Relaxed structures from a DFT study of these cases:
- Mo(CO)6 adsorbed on a full inhibitor layer of thiophene (bound by thiophene → C4H4S*; 2.7 per nm²) on bare W(110)
- the reaction [C4H4S]* + Mo(CO)6 → [C4H4S]Mo(CO)5* + CO at a full inhibitor layer of thiophene (bound by thiophene → C4H4S*; 2.7 per nm²) on bare W(110)
- the reaction Mo(CO)6 → Mo(CO)5* + CO* at a full inhibitor layer of thiophene (bound by thiophene → C4H4S*; 2.7 per nm²) on bare W(110)
- Mo(CO)6 adsorbed on a full inhibitor layer of thiophene (bound by thiophene → C4H4S*; 2.7 per nm²), less one molecule per cell, on bare W(110)
- the reaction Mo(CO)6 → Mo(CO)5* + CO* at a full inhibitor layer of thiophene (bound by thiophene → C4H4S*; 2.7 per nm²), less one molecule per cell, on bare W(110)

They can include metastable forms and reference structures, such as a clean host or a free molecule. Learned potentials proposed many of the starting structures, and made any amorphous part.

A slab (C22H16MoO6S4W84), relaxed in r2SCAN+rVV10 with the first 42 atoms held:
133
Lattice="12.9382 0 0 -5.9863 11.47 0 0 0 27.5" pbc="T T F"
W 3.862 0.273 6
W 11.586 0.819 6
W 6.373 1.365 6
W 1.159 1.912 6
W 8.883 2.458 6
W 3.669 3.004 6
W -1.545 3.55 6
W 6.179 4.096 6
W 0.965 4.643 6
W 8.69 5.189 6
W 3.476 5.735 6
W -1.738 6.281 6
W 5.986 6.827 6
W 0.772 7.374 6
W 8.497 7.92 6
W 3.283 8.466 6
W -1.931 9.012 6
W 5.793 9.558 6
W 0.579 10.104 6
W -4.635 10.651 6
W 3.09 11.197 6
W 0 0 8.235
W 7.724 0.546 8.235
W 2.51 1.092 8.235
W 10.235 1.639 8.235
W 5.021 2.185 8.235
W -0.193 2.731 8.235
W 7.531 3.277 8.235
W 2.317 3.823 8.235
W 10.042 4.37 8.235
W 4.828 4.916 8.235
W -0.386 5.462 8.235
W 7.338 6.008 8.235
W 2.124 6.554 8.235
W -3.09 7.101 8.235
W 4.635 7.647 8.235
W -0.579 8.193 8.235
W 7.145 8.739 8.235
W 1.931 9.285 8.235
W -3.283 9.832 8.235
W 4.441 10.378 8.235
W -0.772 10.924 8.235
W 1.163 1.911 10.44
W 3.863 0.267 10.506
W 11.565 0.81 10.475
W 6.365 1.357 10.485
W 8.892 2.455 10.472
W 3.662 3.009 10.484
W -1.534 3.578 10.477
W 6.161 4.061 10.477
W 0.964 4.633 10.466
W 8.682 5.197 10.466
W 3.472 5.745 10.453
W -1.745 6.278 10.476
W 5.996 6.814 10.455
W 0.777 7.357 10.474
W 8.506 7.942 10.456
W 3.302 8.495 10.479
W -1.92 9.01 10.471
W 5.789 9.548 10.465
W 0.581 10.116 10.463
W -4.635 10.657 10.46
W 3.084 11.193 10.466
W 0.04 0.026 12.62
W 10.286 1.64 12.634
W 2.306 3.838 12.632
W 7.316 6.037 12.604
W 2.137 6.574 12.611
W -3.121 7.05 12.645
W -0.58 8.23 12.639
W 7.093 8.678 12.613
W 7.749 0.564 12.689
W 2.506 1.082 12.694
W -0.163 2.691 12.663
W 7.585 3.299 12.676
W 10.026 4.329 12.737
W 4.826 4.966 12.694
W 4.599 7.602 12.705
W 1.898 9.296 12.676
W -3.375 9.769 12.749
W -0.808 10.925 12.731
W 4.954 2.193 12.809
W -0.306 5.513 12.771
W 4.53 10.406 12.788
C 0.487 4.113 14.246
C 5.387 9.021 14.232
C -4.327 11.118 14.171
C 4.171 3.574 14.287
S -1.958 5.876 14.522
S -1.741 9.352 14.528
S 2.848 10.69 14.545
S 6.666 1.958 14.551
C 11.188 3.052 14.613
C 6.327 4.761 14.614
H -5.394 11.104 14.569
C 3.155 7.906 14.698
H 6.43 9.033 14.661
C -0.302 3.061 14.829
H 3.209 3.357 14.778
C 7.276 3.638 14.755
C 10.322 4.222 14.835
H 1.455 4.264 14.758
C 2.175 9.011 14.782
C 2.433 0.594 14.945
C 4.9 4.653 14.877
C 4.596 8.008 14.885
C -1.15 11.022 14.895
H 10.71 2.135 15.005
H 6.777 5.69 15
C 3.841 0.591 15.073
H 2.736 6.986 15.131
H 1.907 1.347 15.531
H 5.081 7.287 15.537
H 4.224 1.438 15.631
H 0.106 2.373 15.564
H 7.988 3.697 15.567
H 4.422 5.342 15.568
H 1.42 8.956 15.562
H -0.313 11.036 15.59
H 9.63 4.214 15.667
O 8.217 7.204 16.283
O 11.945 0.14 16.482
C 7.895 8.058 16.971
C 6.483 10.805 17.1
O -2.734 10.861 17.996
C -3.752 10.366 18.133
Mo 7.354 9.454 18.38
C 5.529 8.528 18.527
O 4.512 8.01 18.577
C 8.138 8.194 19.798
C 6.88 10.733 19.912
O 8.556 7.507 20.608
O 6.626 11.429 20.781

A slab (C22H16MoO6S4W84), relaxed in r2SCAN+rVV10 with the first 42 atoms held:
133
Lattice="12.9382 0 0 -5.9863 11.47 0 0 0 27.5" pbc="T T F"
W 3.862 0.273 6
W 11.586 0.819 6
W 6.373 1.365 6
W 1.159 1.912 6
W 8.883 2.458 6
W 3.669 3.004 6
W -1.545 3.55 6
W 6.179 4.096 6
W 0.965 4.643 6
W 8.69 5.189 6
W 3.476 5.735 6
W -1.738 6.281 6
W 5.986 6.827 6
W 0.772 7.374 6
W 8.497 7.92 6
W 3.283 8.466 6
W -1.931 9.012 6
W 5.793 9.558 6
W 0.579 10.104 6
W -4.635 10.651 6
W 3.09 11.197 6
W 0 0 8.235
W 7.724 0.546 8.235
W 2.51 1.092 8.235
W 10.235 1.639 8.235
W 5.021 2.185 8.235
W -0.193 2.731 8.235
W 7.531 3.277 8.235
W 2.317 3.823 8.235
W 10.042 4.37 8.235
W 4.828 4.916 8.235
W -0.386 5.462 8.235
W 7.338 6.008 8.235
W 2.124 6.554 8.235
W -3.09 7.101 8.235
W 4.635 7.647 8.235
W -0.579 8.193 8.235
W 7.145 8.739 8.235
W 1.931 9.285 8.235
W -3.283 9.832 8.235
W 4.441 10.378 8.235
W -0.772 10.924 8.235
W 1.164 1.911 10.44
W 3.864 0.266 10.505
W 11.566 0.811 10.475
W 6.365 1.356 10.482
W 8.893 2.455 10.47
W 3.663 3.01 10.485
W -1.534 3.578 10.477
W 6.161 4.061 10.479
W 0.963 4.633 10.464
W 8.683 5.197 10.465
W 3.471 5.745 10.452
W -1.745 6.279 10.476
W 5.996 6.813 10.456
W 0.778 7.358 10.475
W 8.505 7.941 10.458
W 3.301 8.496 10.478
W -1.919 9.01 10.471
W 5.789 9.549 10.465
W 0.581 10.116 10.463
W -4.635 10.658 10.46
W 3.084 11.193 10.468
W 0.041 0.025 12.62
W 10.288 1.642 12.633
W 2.308 3.836 12.631
W 7.313 6.037 12.606
W 2.135 6.574 12.611
W -3.121 7.049 12.646
W -0.58 8.23 12.64
W 7.092 8.678 12.614
W 7.746 0.568 12.689
W 2.506 1.08 12.694
W -0.161 2.691 12.664
W 7.586 3.3 12.665
W 10.026 4.329 12.734
W 4.827 4.967 12.698
W 4.598 7.603 12.7
W 1.898 9.298 12.68
W -0.807 10.927 12.729
W 4.957 2.194 12.809
W -0.306 5.512 12.772
W -3.374 9.769 12.75
W 4.531 10.407 12.79
C 5.377 9.018 14.234
C -4.326 11.117 14.173
C 4.155 3.571 14.279
C 0.485 4.114 14.251
S -1.96 5.87 14.523
S -1.738 9.355 14.528
S 2.847 10.701 14.544
S 6.669 1.985 14.555
C 11.19 3.044 14.607
C 6.288 4.788 14.642
H -5.394 11.104 14.57
C 7.258 3.679 14.743
C 3.135 7.917 14.68
H 6.417 9.029 14.67
C -0.301 3.058 14.83
H 3.184 3.35 14.754
C 10.32 4.213 14.83
H 1.448 4.273 14.767
C 2.165 9.029 14.785
C 2.434 0.594 14.946
C 4.865 4.653 14.887
C 4.578 8.005 14.877
C -1.148 11.027 14.893
H 10.712 2.126 14.997
H 6.72 5.715 15.046
C 3.842 0.595 15.07
H 2.705 6.995 15.103
H 1.908 1.346 15.532
H 7.98 3.746 15.545
H 5.052 7.283 15.538
H 4.224 1.442 15.629
H 0.106 2.372 15.567
H 4.363 5.342 15.56
H 1.413 8.975 15.568
H -0.31 11.043 15.587
H 9.633 4.2 15.666
O 8.223 7.24 16.259
O 11.893 0.146 16.479
C 7.89 8.084 16.953
C 6.437 10.814 17.096
O -2.774 10.892 18.011
C -3.791 10.391 18.136
Mo 7.322 9.463 18.368
O 4.506 7.965 18.541
C 5.512 8.503 18.498
C 8.121 8.205 19.779
C 6.821 10.725 19.905
O 8.555 7.516 20.578
O 6.551 11.414 20.775

A slab (C22H16MoO6S4W84), relaxed in r2SCAN+rVV10 with the first 42 atoms held:
133
Lattice="12.9382 0 0 -5.9863 11.47 0 0 0 27.5" pbc="T T F"
W 3.862 0.273 6
W 11.586 0.819 6
W 6.373 1.365 6
W 1.159 1.912 6
W 8.883 2.458 6
W 3.669 3.004 6
W -1.545 3.55 6
W 6.179 4.096 6
W 0.965 4.643 6
W 8.69 5.189 6
W 3.476 5.735 6
W -1.738 6.281 6
W 5.986 6.827 6
W 0.772 7.374 6
W 8.497 7.92 6
W 3.283 8.466 6
W -1.931 9.012 6
W 5.793 9.558 6
W 0.579 10.104 6
W -4.635 10.651 6
W 3.09 11.197 6
W 0 0 8.235
W 7.724 0.546 8.235
W 2.51 1.092 8.235
W 10.235 1.639 8.235
W 5.021 2.185 8.235
W -0.193 2.731 8.235
W 7.531 3.277 8.235
W 2.317 3.823 8.235
W 10.042 4.37 8.235
W 4.828 4.916 8.235
W -0.386 5.462 8.235
W 7.338 6.008 8.235
W 2.124 6.554 8.235
W -3.09 7.101 8.235
W 4.635 7.647 8.235
W -0.579 8.193 8.235
W 7.145 8.739 8.235
W 1.931 9.285 8.235
W -3.283 9.832 8.235
W 4.441 10.378 8.235
W -0.772 10.924 8.235
W 0.976 4.615 10.443
W -1.731 6.279 10.438
W 8.485 7.948 10.446
W 5.771 9.562 10.443
W 3.864 0.258 10.508
W 11.582 0.799 10.465
W 6.366 1.361 10.468
W 1.171 1.905 10.454
W 8.907 2.463 10.463
W 3.677 3.006 10.494
W -1.538 3.564 10.5
W 6.163 4.077 10.477
W 8.692 5.204 10.46
W 3.464 5.741 10.45
W 5.988 6.824 10.455
W 0.769 7.362 10.489
W 3.284 8.498 10.469
W -1.927 8.989 10.506
W 0.574 10.107 10.468
W -4.628 10.649 10.476
W 3.081 11.207 10.489
W 7.588 3.328 12.573
W 2.335 3.83 12.638
W 7.32 6.042 12.639
W 2.115 6.563 12.595
W -3.149 7.027 12.623
W 7.042 8.699 12.634
W -5.932 11.456 12.613
W 7.711 0.595 12.682
W 2.543 1.069 12.7
W 10.309 1.676 12.698
W -0.121 2.672 12.658
W 10.093 4.34 12.746
W 4.836 4.99 12.702
W -0.33 5.425 12.707
W 4.572 7.608 12.658
W -0.622 8.159 12.732
W 1.876 9.294 12.701
W -0.784 10.914 12.688
W 4.993 2.218 12.84
W 4.516 10.416 12.77
W -3.407 9.748 12.851
C 8.393 7.785 14.057
C 0.465 4.129 14.216
C 5.275 9.001 14.236
C -4.295 11.167 14.223
C 4.154 3.606 14.271
S -1.721 6.351 14.411
C 10.246 3.007 14.453
S 2.835 10.766 14.516
S 6.776 2.18 14.578
C 7.294 3.956 14.641
C 2.994 7.971 14.578
S -1.675 9.492 14.579
H -5.35 11.149 14.638
H 3.165 3.385 14.721
H 1.424 4.415 14.695
C 6.216 4.963 14.734
H 6.27 9.05 14.728
C 4.444 8.001 14.831
C 2.093 9.124 14.8
C -1.082 11.151 14.836
C -0.126 3.024 14.927
C 4.816 4.688 14.921
C 2.476 0.657 14.95
C 3.892 0.718 14.983
C 11.481 2.532 14.979
H 2.519 7.049 14.964
H 9.409 2.705 15.087
H 6.548 5.871 15.245
O 8.285 7.715 15.302
H 8.106 4.096 15.351
H 4.263 1.566 15.548
H -0.25 11.201 15.535
H 1.967 1.388 15.57
H 0.538 2.481 15.593
H 4.253 5.345 15.577
H 4.849 7.321 15.572
H 1.384 9.101 15.621
H 11.409 1.684 15.665
O 6.266 10.885 16.954
C 6.893 9.925 17.053
Mo 8.069 8.302 17.399
C -3.286 9.6 17.469
C 6.436 7.116 17.697
O -2.459 10.366 17.684
C 9.321 6.724 17.864
O 5.517 6.491 17.992
O -2.93 5.866 18.173
C 7.898 8.712 19.312
O 7.794 8.961 20.433

A slab (C22H16MoO6S4W84), relaxed in r2SCAN+rVV10 with the first 42 atoms held:
133
Lattice="12.9382 0 0 -5.9863 11.47 0 0 0 27.5" pbc="T T F"
W 3.862 0.273 6
W 11.586 0.819 6
W 6.373 1.365 6
W 1.159 1.912 6
W 8.883 2.458 6
W 3.669 3.004 6
W -1.545 3.55 6
W 6.179 4.096 6
W 0.965 4.643 6
W 8.69 5.189 6
W 3.476 5.735 6
W -1.738 6.281 6
W 5.986 6.827 6
W 0.772 7.374 6
W 8.497 7.92 6
W 3.283 8.466 6
W -1.931 9.012 6
W 5.793 9.558 6
W 0.579 10.104 6
W -4.635 10.651 6
W 3.09 11.197 6
W 0 0 8.235
W 7.724 0.546 8.235
W 2.51 1.092 8.235
W 10.235 1.639 8.235
W 5.021 2.185 8.235
W -0.193 2.731 8.235
W 7.531 3.277 8.235
W 2.317 3.823 8.235
W 10.042 4.37 8.235
W 4.828 4.916 8.235
W -0.386 5.462 8.235
W 7.338 6.008 8.235
W 2.124 6.554 8.235
W -3.09 7.101 8.235
W 4.635 7.647 8.235
W -0.579 8.193 8.235
W 7.145 8.739 8.235
W 1.931 9.285 8.235
W -3.283 9.832 8.235
W 4.441 10.378 8.235
W -0.772 10.924 8.235
W -1.715 6.263 10.419
W 5.767 9.56 10.432
W 3.866 0.262 10.5
W 11.589 0.789 10.464
W 6.366 1.368 10.457
W 1.174 1.901 10.455
W 8.902 2.463 10.453
W 3.671 3.014 10.492
W -1.525 3.551 10.498
W 6.161 4.094 10.485
W 0.971 4.619 10.455
W 8.697 5.211 10.472
W 3.465 5.744 10.458
W 5.989 6.816 10.481
W 0.779 7.359 10.485
W 8.483 7.935 10.455
W 3.287 8.497 10.466
W -1.923 8.998 10.491
W 0.578 10.119 10.456
W -4.622 10.636 10.489
W 3.08 11.209 10.483
W 7.572 3.347 12.565
W 2.314 3.836 12.637
W 2.095 6.57 12.612
W -3.02 6.975 12.595
W 7.035 8.7 12.587
W -5.923 11.418 12.626
W 7.702 0.607 12.666
W 2.537 1.059 12.695
W 10.304 1.651 12.693
W -0.126 2.656 12.656
W 10.085 4.283 12.736
W 4.817 5.012 12.72
W 7.303 6.017 12.736
W 4.543 7.638 12.672
W -0.583 8.219 12.656
W 1.883 9.319 12.683
W -0.776 10.955 12.693
W 4.983 2.224 12.817
W -0.36 5.454 12.767
W 4.509 10.409 12.789
W -3.404 9.702 12.946
C 8.663 8.039 13.852
C 0.447 4.114 14.235
C 4.116 3.584 14.25
C -4.272 11.166 14.253
C 10.212 2.875 14.447
O 7.597 7.488 14.429
C 5.14 9.059 14.353
S -2.055 5.872 14.475
C 2.897 7.975 14.529
S 2.797 10.796 14.507
S 6.764 2.186 14.555
C 7.255 3.979 14.635
S -1.593 9.468 14.559
H 3.121 3.354 14.685
H 1.408 4.376 14.722
H -5.322 11.145 14.68
C 6.157 4.946 14.807
C 2.024 9.151 14.771
C 11.476 2.446 14.944
C -0.144 2.99 14.916
C 4.762 4.651 14.937
H 2.393 7.063 14.91
C 4.334 8.023 14.869
H 6.09 9.166 14.881
C -1.04 11.134 14.862
C 2.513 0.662 14.956
C 3.929 0.69 15.01
H 9.385 2.617 15.114
H 8.086 4.102 15.322
H 6.455 5.827 15.371
H -0.189 11.198 15.536
H 2.021 1.416 15.562
H 4.31 1.55 15.551
H 11.44 1.587 15.619
H 0.524 2.448 15.579
H 4.175 5.3 15.581
H 4.708 7.359 15.645
H 1.327 9.138 15.6
C -3.165 7.966 16.924
C -0.322 6.856 16.978
O 0.772 7.205 16.993
O -3.767 8.938 16.993
Mo -2.231 6.141 17.075
C 8.835 5.389 17.373
C -1.493 4.295 17.534
O 7.799 5.004 17.684
O -1.122 3.291 17.947
C -2.195 6.481 19.011
O -2.161 6.687 20.142

A slab (C21H16MoO5S4W84), relaxed in r2SCAN+rVV10 with the first 42 atoms held:
131
Lattice="12.9382 0 0 -5.9863 11.47 0 0 0 27.5" pbc="T T F"
W 3.862 0.273 6
W 11.586 0.819 6
W 6.373 1.365 6
W 1.159 1.912 6
W 8.883 2.458 6
W 3.669 3.004 6
W -1.545 3.55 6
W 6.179 4.096 6
W 0.965 4.643 6
W 8.69 5.189 6
W 3.476 5.735 6
W -1.738 6.281 6
W 5.986 6.827 6
W 0.772 7.374 6
W 8.497 7.92 6
W 3.283 8.466 6
W -1.931 9.012 6
W 5.793 9.558 6
W 0.579 10.104 6
W -4.635 10.651 6
W 3.09 11.197 6
W 0 0 8.235
W 7.724 0.546 8.235
W 2.51 1.092 8.235
W 10.235 1.639 8.235
W 5.021 2.185 8.235
W -0.193 2.731 8.235
W 7.531 3.277 8.235
W 2.317 3.823 8.235
W 10.042 4.37 8.235
W 4.828 4.916 8.235
W -0.386 5.462 8.235
W 7.338 6.008 8.235
W 2.124 6.554 8.235
W -3.09 7.101 8.235
W 4.635 7.647 8.235
W -0.579 8.193 8.235
W 7.145 8.739 8.235
W 1.931 9.285 8.235
W -3.283 9.832 8.235
W 4.441 10.378 8.235
W -0.772 10.924 8.235
W 1.163 1.91 10.44
W 3.863 0.267 10.501
W 11.566 0.809 10.475
W 6.365 1.358 10.479
W 8.892 2.455 10.466
W 3.664 3.011 10.483
W -1.532 3.577 10.472
W 6.161 4.064 10.478
W 0.964 4.631 10.466
W 8.684 5.201 10.464
W 3.471 5.744 10.453
W -1.744 6.281 10.476
W 5.997 6.813 10.457
W 0.777 7.357 10.476
W 8.505 7.94 10.462
W 3.301 8.495 10.476
W -1.92 9.008 10.474
W 5.789 9.548 10.466
W 0.581 10.116 10.461
W -4.636 10.656 10.462
W 3.083 11.193 10.468
W 0.043 0.023 12.627
W 10.289 1.641 12.629
W 2.302 3.834 12.632
W 7.319 6.039 12.614
W 2.132 6.575 12.609
W -0.575 8.227 12.644
W 7.092 8.676 12.621
W 7.741 0.572 12.687
W 2.508 1.083 12.69
W -0.169 2.688 12.661
W 7.587 3.302 12.66
W 10.024 4.325 12.716
W 4.828 4.971 12.7
W -3.1 7.033 12.669
W 4.599 7.602 12.695
W 1.899 9.299 12.681
W -3.378 9.767 12.747
W -0.806 10.931 12.719
W 4.956 2.2 12.808
W -0.316 5.515 12.775
W 4.534 10.407 12.787
C 0.495 4.106 14.231
C 5.372 9.012 14.238
C -4.322 11.125 14.17
C 4.16 3.576 14.286
S -1.74 9.365 14.5
S 2.847 10.71 14.537
S 6.667 1.991 14.551
C 11.203 3.037 14.613
C 6.289 4.798 14.644
S -1.928 5.869 14.605
H -5.385 11.1 14.589
C 7.258 3.686 14.737
H 1.467 4.256 14.736
C 3.119 7.927 14.657
H 6.402 9.021 14.69
C -0.29 3.061 14.833
H 3.196 3.353 14.772
C 10.314 4.198 14.793
C 2.159 9.044 14.785
C 2.443 0.594 14.945
C 4.868 4.658 14.893
C 4.562 8.007 14.87
C -1.141 11.029 14.88
H 10.729 2.123 15.016
C 3.849 0.592 15.075
H 6.722 5.723 15.06
H 2.686 7.007 15.076
H 1.92 1.339 15.541
H 4.231 1.435 15.641
H 0.126 2.371 15.561
H 7.969 3.747 15.551
H 9.601 4.167 15.604
H 4.364 5.336 15.574
H 5.018 7.301 15.557
H 1.422 8.998 15.581
H -0.307 11.031 15.577
O 1.796 5.569 16.864
C 0.683 5.838 16.98
Mo -1.275 6.303 17.237
C -3.283 6.748 17.333
O 8.534 6.977 17.333
C -0.747 8.272 17.273
O -0.373 9.335 17.5
C -1.62 4.328 17.623
O 11.173 3.24 17.955
C -1.024 6.449 19.172
O -0.876 6.535 20.311

A slab (C18H12MoO6S3W84), relaxed in r2SCAN+rVV10 with the first 42 atoms held:
124
Lattice="12.9382 0 0 -5.9863 11.47 0 0 0 27.5" pbc="T T F"
W 3.862 0.273 6
W 11.586 0.819 6
W 6.373 1.365 6
W 1.159 1.912 6
W 8.883 2.458 6
W 3.669 3.004 6
W -1.545 3.55 6
W 6.179 4.096 6
W 0.965 4.643 6
W 8.69 5.189 6
W 3.476 5.735 6
W -1.738 6.281 6
W 5.986 6.827 6
W 0.772 7.374 6
W 8.497 7.92 6
W 3.283 8.466 6
W -1.931 9.012 6
W 5.793 9.558 6
W 0.579 10.104 6
W -4.635 10.651 6
W 3.09 11.197 6
W 0 0 8.235
W 7.724 0.546 8.235
W 2.51 1.092 8.235
W 10.235 1.639 8.235
W 5.021 2.185 8.235
W -0.193 2.731 8.235
W 7.531 3.277 8.235
W 2.317 3.823 8.235
W 10.042 4.37 8.235
W 4.828 4.916 8.235
W -0.386 5.462 8.235
W 7.338 6.008 8.235
W 2.124 6.554 8.235
W -3.09 7.101 8.235
W 4.635 7.647 8.235
W -0.579 8.193 8.235
W 7.145 8.739 8.235
W 1.931 9.285 8.235
W -3.283 9.832 8.235
W 4.441 10.378 8.235
W -0.772 10.924 8.235
W 1.159 1.916 10.428
W 0.58 10.107 10.45
W 3.85 0.254 10.471
W 11.57 0.804 10.489
W 6.36 1.365 10.473
W 8.882 2.469 10.481
W 3.677 3.014 10.478
W -1.538 3.58 10.475
W 6.182 4.089 10.465
W 0.966 4.638 10.473
W 8.69 5.207 10.461
W 3.484 5.736 10.476
W -1.741 6.283 10.48
W 5.995 6.81 10.461
W 0.779 7.357 10.483
W 8.506 7.951 10.466
W 3.3 8.49 10.479
W -1.926 9.013 10.484
W 5.789 9.55 10.476
W -4.634 10.658 10.479
W 3.078 11.202 10.476
W 2.529 1.162 12.648
W 5.037 2.205 12.628
W -0.193 2.683 12.644
W 7.527 3.244 12.631
W 2.281 3.876 12.638
W 7.329 5.981 12.581
W 2.133 6.578 12.642
W 7.107 8.691 12.632
W 0.067 0.023 12.653
W 7.769 0.574 12.657
W 10.271 1.636 12.659
W 9.99 4.342 12.717
W 4.812 4.895 12.71
W -3.114 7.068 12.663
W 4.629 7.583 12.691
W -0.589 8.235 12.66
W 1.904 9.282 12.675
W -0.747 10.962 12.692
W -0.336 5.523 12.78
W -3.364 9.794 12.8
W 4.551 10.411 12.789
C 0.511 4.087 14.205
C 5.37 9.004 14.236
C -4.166 11.245 14.228
S -2.029 5.83 14.547
S -1.649 9.475 14.547
S 2.832 10.742 14.525
C 4.11 0.804 14.617
C 11.183 3.03 14.625
H 1.552 4.109 14.654
C 3.104 7.94 14.653
H 6.405 9.007 14.686
H -5.188 11.229 14.705
C 2.655 0.793 14.822
C -0.3 3.069 14.824
C 10.237 4.152 14.817
C 2.147 9.064 14.779
C -0.95 11.138 14.797
O 4.733 4.828 14.928
C 4.552 7.994 14.86
H 4.578 1.73 14.998
H 10.743 2.097 15.024
H 2.657 7.022 15.074
H 2.238 1.521 15.514
H 0.128 2.354 15.522
H 5.001 7.281 15.547
H 9.5 4.096 15.611
H 1.399 9.015 15.566
H -0.189 11.191 15.569
C 4.601 4.771 16.077
O 1.62 3.014 17.688
C 2.601 3.584 17.821
O 5.947 1.832 17.88
C 5.389 2.822 17.979
Mo 4.364 4.604 18.082
C 3.316 6.376 18.109
O 2.731 7.355 18.102
C 6.126 5.635 18.363
O 7.098 6.213 18.509
C 4.148 4.407 20.125
O 4.026 4.296 21.255

A slab (C18H12MoO6S3W84), relaxed in r2SCAN+rVV10 with the first 42 atoms held:
124
Lattice="12.9382 0 0 -5.9863 11.47 0 0 0 27.5" pbc="T T F"
W 3.862 0.273 6
W 11.586 0.819 6
W 6.373 1.365 6
W 1.159 1.912 6
W 8.883 2.458 6
W 3.669 3.004 6
W -1.545 3.55 6
W 6.179 4.096 6
W 0.965 4.643 6
W 8.69 5.189 6
W 3.476 5.735 6
W -1.738 6.281 6
W 5.986 6.827 6
W 0.772 7.374 6
W 8.497 7.92 6
W 3.283 8.466 6
W -1.931 9.012 6
W 5.793 9.558 6
W 0.579 10.104 6
W -4.635 10.651 6
W 3.09 11.197 6
W 0 0 8.235
W 7.724 0.546 8.235
W 2.51 1.092 8.235
W 10.235 1.639 8.235
W 5.021 2.185 8.235
W -0.193 2.731 8.235
W 7.531 3.277 8.235
W 2.317 3.823 8.235
W 10.042 4.37 8.235
W 4.828 4.916 8.235
W -0.386 5.462 8.235
W 7.338 6.008 8.235
W 2.124 6.554 8.235
W -3.09 7.101 8.235
W 4.635 7.647 8.235
W -0.579 8.193 8.235
W 7.145 8.739 8.235
W 1.931 9.285 8.235
W -3.283 9.832 8.235
W 4.441 10.378 8.235
W -0.772 10.924 8.235
W 1.169 1.928 10.448
W 6.189 4.115 10.449
W 5.984 6.822 10.442
W 0.577 10.111 10.447
W 3.861 0.257 10.475
W 11.572 0.812 10.474
W 6.362 1.381 10.498
W 8.898 2.466 10.469
W 3.672 3.004 10.498
W -1.525 3.571 10.48
W 0.965 4.633 10.466
W 8.688 5.179 10.457
W 3.462 5.729 10.466
W -1.75 6.278 10.49
W 0.774 7.357 10.473
W 8.49 7.929 10.472
W 3.297 8.49 10.469
W -1.922 9.011 10.472
W 5.787 9.554 10.475
W -4.633 10.662 10.461
W 3.075 11.201 10.467
W 0.052 0.031 12.627
W 7.768 0.542 12.639
W 10.296 1.639 12.617
W 4.846 4.945 12.638
W 2.134 6.56 12.603
W -0.577 8.237 12.639
W 7.096 8.708 12.628
W 2.535 1.105 12.654
W 5.032 2.214 12.696
W -0.153 2.702 12.685
W 7.565 3.247 12.735
W 10.014 4.335 12.719
W 7.325 6.008 12.73
W -3.114 7.065 12.657
W 4.608 7.6 12.678
W 1.905 9.273 12.67
W -3.363 9.772 12.742
W -0.764 10.976 12.717
W 2.351 3.813 12.765
W -0.332 5.512 12.774
W 4.526 10.412 12.77
C 5.332 9.043 14.235
C -4.258 11.162 14.168
C 4.065 3.924 14.324
C 0.314 4.175 14.34
C 11.064 3.031 14.538
S -2.009 5.86 14.526
C 7.718 6.89 14.488
S -1.688 9.428 14.517
S 2.814 10.7 14.512
C 7.88 2.471 14.587
H -5.304 11.159 14.613
C 3.979 0.714 14.706
C 3.1 7.921 14.653
H 6.328 9.116 14.725
C 2.536 0.675 14.837
C -0.435 3.075 14.843
O 2.949 3.64 14.845
C 10.211 4.212 14.807
C 2.134 9.033 14.773
C -1.033 11.094 14.826
H 10.578 2.119 14.933
C 4.539 8.031 14.86
H 1.146 4.463 14.97
H 4.389 1.628 15.126
Mo 6.026 4.226 15.106
H 2.682 6.999 15.085
H 2.082 1.415 15.489
H 5.013 7.341 15.544
O 7.926 7.435 15.508
O 8.322 1.987 15.569
H 9.522 4.191 15.637
H 1.391 8.984 15.563
H -0.291 11.148 15.617
H -0.06 2.453 15.652
C 4.847 5.22 16.317
C 5.725 2.781 16.39
C 7.402 4.772 16.497
O 4.082 5.694 17.042
O 5.586 1.961 17.19
O 8.05 5.06 17.398
